Relaxed structures: Fm-3m Au(111) on R-3m La2GeI2(0001)

7 cells of Au(111) on 3 of La2GeI2(0001), with [2-31] along [10-10]; the film is strained by +0.8% and +0.8% in the plane and −1.2% along its normal. The learned potential PET-MAD placed the film on the substrate, for up to three pairs of terminations. DFT then relaxed up to 6 Å on each side of the interface, with the rest of the substrate held and the rest of the film rigid, and the same atoms of each slab alone.

The interface (Au35Ge9I18La18), relaxed in r2SCAN+rVV10:
80
Lattice="0 7.7546 0 -6.7157 -3.8773 0 0 0 56" pbc="T T F"
I -4.478 0.007 7.171
I -0.001 0.007 7.171
I -2.24 3.884 7.171
La -4.479 -2.584 9.246
La -2.24 1.294 9.246
La -0.002 5.171 9.246
Ge -2.24 -1.289 10.916
Ge -4.479 2.588 10.916
Ge -0.002 2.588 10.916
La -4.477 0 12.605
La 0 0 12.605
La -2.239 3.877 12.605
I -4.477 -2.585 14.667
I -2.239 1.292 14.667
I 0 5.17 14.667
I -2.239 -1.292 18.008
I -4.477 2.585 18.008
I 0 2.585 18.008
La -4.477 0 20.07
La 0 0 20.07
La -2.239 3.877 20.07
Ge -4.477 -2.585 21.745
Ge -2.239 1.292 21.745
Ge 0 5.17 21.745
La -2.239 -1.292 23.42
La -4.477 2.585 23.42
La 0 2.585 23.42
I -4.477 0 25.482
I 0 0 25.482
I -2.239 3.877 25.482
I -4.477 -2.585 28.823
I -2.239 1.292 28.823
I 0 5.17 28.823
La -2.239 -1.292 30.885
La -4.477 2.585 30.885
La 0 2.585 30.885
Ge -4.478 0 32.56
Ge 0 0 32.561
Ge -2.239 3.878 32.562
La -4.478 -2.585 34.227
La -2.238 1.293 34.225
La -0.001 5.17 34.226
I -6.71 -1.289 36.28
I -2.245 -1.285 36.28
I -4.479 2.575 36.279
Au -5.665 -1.115 39.417
Au -2.794 -0.537 39.413
Au -4.732 1.656 39.413
Au -1.85 2.219 39.439
Au -6.635 3.881 39.445
Au -3.754 4.439 39.438
Au -0.877 4.978 39.439
Au -5.342 -2.769 41.784
Au -4.38 -0.003 41.769
Au -1.509 0.545 41.782
Au -6.295 2.206 41.783
Au -3.427 2.767 41.784
Au -0.543 3.314 41.786
Au -2.461 5.537 41.785
Au -4.043 -1.683 44.106
Au -5.962 0.533 44.106
Au -3.084 1.086 44.106
Au -0.206 1.64 44.106
Au -5.003 3.302 44.106
Au -2.125 3.856 44.106
Au -1.165 6.625 44.106
Au -5.64 -1.13 46.447
Au -2.762 -0.577 46.447
Au -4.681 1.639 46.447
Au -1.802 2.193 46.447
Au -6.599 3.855 46.447
Au -3.721 4.409 46.447
Au -0.843 4.962 46.447
Au -5.323 -2.792 48.841
Au -4.364 -0.022 48.841
Au -1.485 0.532 48.841
Au -6.282 2.193 48.841
Au -3.404 2.747 48.841
Au -0.526 3.301 48.841
Au -2.445 5.517 48.841

The strained slab of Fm-3m Au(111) alone (Au35), relaxed in r2SCAN+rVV10:
35
Lattice="0 7.7546 0 -6.7157 -3.8773 0 0 0 23.04" pbc="T T F"
Au -5.688 -1.086 6.847
Au -2.81 -0.532 6.846
Au -4.73 1.684 6.846
Au -1.851 2.237 6.847
Au -6.648 3.899 6.847
Au -3.769 4.453 6.847
Au -0.891 5.006 6.846
Au -5.357 -2.75 9.202
Au -4.397 0.019 9.202
Au -1.519 0.573 9.203
Au -6.316 2.234 9.203
Au -3.439 2.789 9.202
Au -0.56 3.343 9.202
Au -2.479 5.558 9.202
Au -4.061 -1.654 11.525
Au -5.98 0.561 11.525
Au -3.102 1.115 11.525
Au -0.224 1.669 11.525
Au -5.021 3.331 11.525
Au -2.142 3.885 11.525
Au -1.183 6.654 11.525
Au -5.658 -1.101 13.867
Au -2.78 -0.548 13.867
Au -4.698 1.668 13.867
Au -1.82 2.222 13.867
Au -6.617 3.884 13.867
Au -3.739 4.438 13.867
Au -0.861 4.991 13.867
Au -5.341 -2.763 16.261
Au -4.381 0.006 16.261
Au -1.503 0.56 16.261
Au -6.3 2.222 16.261
Au -3.422 2.776 16.261
Au -0.544 3.33 16.261
Au -2.462 5.546 16.261
